Relaxed surfaces of AlGaTl2Te4 (I-42m)

Miller indices refer to the conventional cell with roughly a = 8.4 Å, c = 6.9 Å. A slab's termination, or an adsorbate's site, needn't be the most stable one. Unless it was free, the lattice is the bulk crystal's, which may come from another functional.

A (110) slab (3 Al, 3 Ga, 12 Te and 6 Tl atoms), relaxed in r2SCAN:
24
Lattice="6.8692 0 0 3.4346 6.0952 0 0 0 32.6856" pbc="T T F"
Tl 6.853 3.042 7.643
Te 5.156 0.005 8.209
Ga 3.456 0.028 10.225
Al 10.281 6.068 10.224
Te 1.686 2.006 10.257
Te 5.176 4.088 10.256
Te 8.591 6.093 12.263
Tl 6.868 3.033 13.282
Tl 3.435 3.058 13.313
Te 1.727 0.002 14.321
Ga 0.007 0.005 16.343
Te 5.148 2.021 16.343
Te 8.593 4.078 16.343
Al 6.874 6.093 16.343
Te 1.727 0.002 18.364
Tl 6.868 3.033 19.404
Tl 3.435 3.058 19.372
Te 8.591 6.093 20.423
Te 1.686 2.006 22.429
Te 5.176 4.088 22.43
Ga 3.456 0.028 22.46
Al 10.281 6.068 22.462
Te 5.156 0.005 24.477
Tl 6.853 3.042 25.043

A (110) slab (3 Al, 3 Ga, 12 Te and 6 Tl atoms), relaxed in r2SCAN with the first 11 atoms held:
24
Lattice="6.8692 0 0 3.4346 6.0952 0 0 0 31.6581" pbc="T T F"
Te 5.156 0 12.268
Tl 3.435 3.048 13.295
Tl 6.869 3.048 13.295
Te 1.721 0 14.323
Ga 0 0 16.343
Al 3.435 0 16.343
Te 5.148 2.02 16.343
Te 8.582 4.075 16.343
Te 1.721 0 18.363
Tl 3.435 3.048 19.39
Tl 6.869 3.048 19.39
Tl 1.714 2.999 7.18
Tl 5.148 3.096 7.18
Te 5.169 0 8.191
Te 1.717 2.013 10.204
Te 5.152 4.082 10.204
Ga 3.453 0 10.252
Al 6.858 0 10.251
Te 5.149 0 20.226
Ga 3.439 0 22.292
Al 6.856 0 22.28
Te 1.711 2.012 22.318
Te 5.146 4.083 22.318
Te 5.15 0 24.25

A (100) slab (3 Al, 3 Ga, 12 Te and 6 Tl atoms), relaxed in r2SCAN:
24
Lattice="6.8692 0 0 0 8.6199 0 0 0 25.8768" pbc="T T F"
Te 1.712 1.439 7.216
Te 5.157 7.181 7.216
Al 0 0 8.59
Ga 3.435 0 8.579
Tl 0 4.31 8.811
Tl 3.435 4.31 8.808
Te 5.154 1.429 10.066
Te 1.715 7.191 10.066
Te 1.722 2.882 11.506
Te 5.147 5.738 11.506
Tl 0 0 12.938
Tl 3.435 0 12.938
Ga 0 4.31 12.938
Al 3.435 4.31 12.938
Te 5.147 2.882 14.371
Te 1.722 5.738 14.371
Te 1.715 1.429 15.811
Te 5.154 7.191 15.811
Tl 0 4.31 17.066
Tl 3.435 4.31 17.069
Al 0 0 17.286
Ga 3.435 0 17.298
Te 5.157 1.439 18.661
Te 1.712 7.181 18.661

A (310) slab (4 Al, 4 Ga, 16 Te and 8 Tl atoms), relaxed in r2SCAN with the first 10 atoms held:
32
Lattice="6.8692 0 0 3.4346 13.6293 0 0 0 26.1912" pbc="T T F"
Ga 3.435 8.178 11.733
Al 6.869 8.178 11.733
Te 1.713 6.371 12.636
Te 1.721 1.822 12.652
Tl 3.435 12.266 13.096
Tl 6.869 12.266 13.096
Te 5.156 9.081 13.54
Te 5.148 4.533 13.555
Al 3.435 2.726 14.459
Ga 6.869 2.726 14.459
Te 8.582 12.783 7.412
Te 1.672 1.771 8.219
Ga 6.849 13.592 9.117
Al 10.264 13.619 9.169
Te 5.158 7.258 9.982
Te 5.127 11.846 10.152
Tl 3.24 3.646 10.277
Tl 6.625 4.172 10.523
Te 8.586 9.984 10.913
Te 5.126 0.945 11.041
Te 5.149 0.916 15.427
Tl 6.956 6.924 15.496
Te 8.589 10.007 15.54
Tl 3.54 7.083 15.633
Te 1.734 3.598 16.309
Te 5.13 12.6 16.427
Al 3.418 10.77 17.421
Ga 6.857 10.777 17.392
Tl 3.211 1.27 18.143
Te 5.143 9.002 18.266
Tl 6.642 0.874 18.36
Te 8.568 11.731 19.183

A (321) slab (5 Al, 5 Ga, 20 Te and 10 Tl atoms), relaxed in r2SCAN with the first 16 atoms held:
40
Lattice="6.9963 0 0 -1.4343 16.1552 0 0 0 24.9153" pbc="T T F"
Te 0.919 2.301 10.571
Ga 5.31 2.771 10.763
Tl 4.593 10.849 10.763
Te -0.593 14.011 10.942
Te 1.093 10.464 11.716
Al 3.624 5.542 11.892
Tl 2.907 13.62 11.892
Te 1.023 6.006 12.081
Te 4.543 7.843 12.829
Tl 2.655 0.236 13.021
Ga 1.938 8.313 13.021
Te 4.465 3.398 13.199
Te 4.717 16.007 13.974
Tl 0.969 3.007 14.15
Al 0.252 11.084 14.15
Te 4.647 11.548 14.339
Te -0.659 15.538 7.173
Tl 2.652 1.983 7.618
Te -0.701 11.113 7.619
Al 1.765 10.67 8.166
Te 2.859 12.979 8.347
Te 2.862 8.458 8.546
Ga 0.256 13.445 8.486
Tl 1.356 5.363 8.74
Te 4.536 4.953 9.475
Tl -0.489 8.192 9.62
Al -1.427 16.127 9.598
Te 4.404 0.464 9.858
Te 1.163 13.387 15.045
Tl 6.016 5.636 15.308
Ga 5.557 13.888 15.318
Te 1.029 8.915 15.444
Tl 4.235 8.513 16.153
Te 2.697 5.391 16.344
Al 5.316 0.41 16.435
Te 2.715 0.867 16.576
Ga 3.782 3.189 16.794
Te 6.258 2.732 17.308
Tl 2.918 11.877 17.292
Te 4.801 14.475 17.747
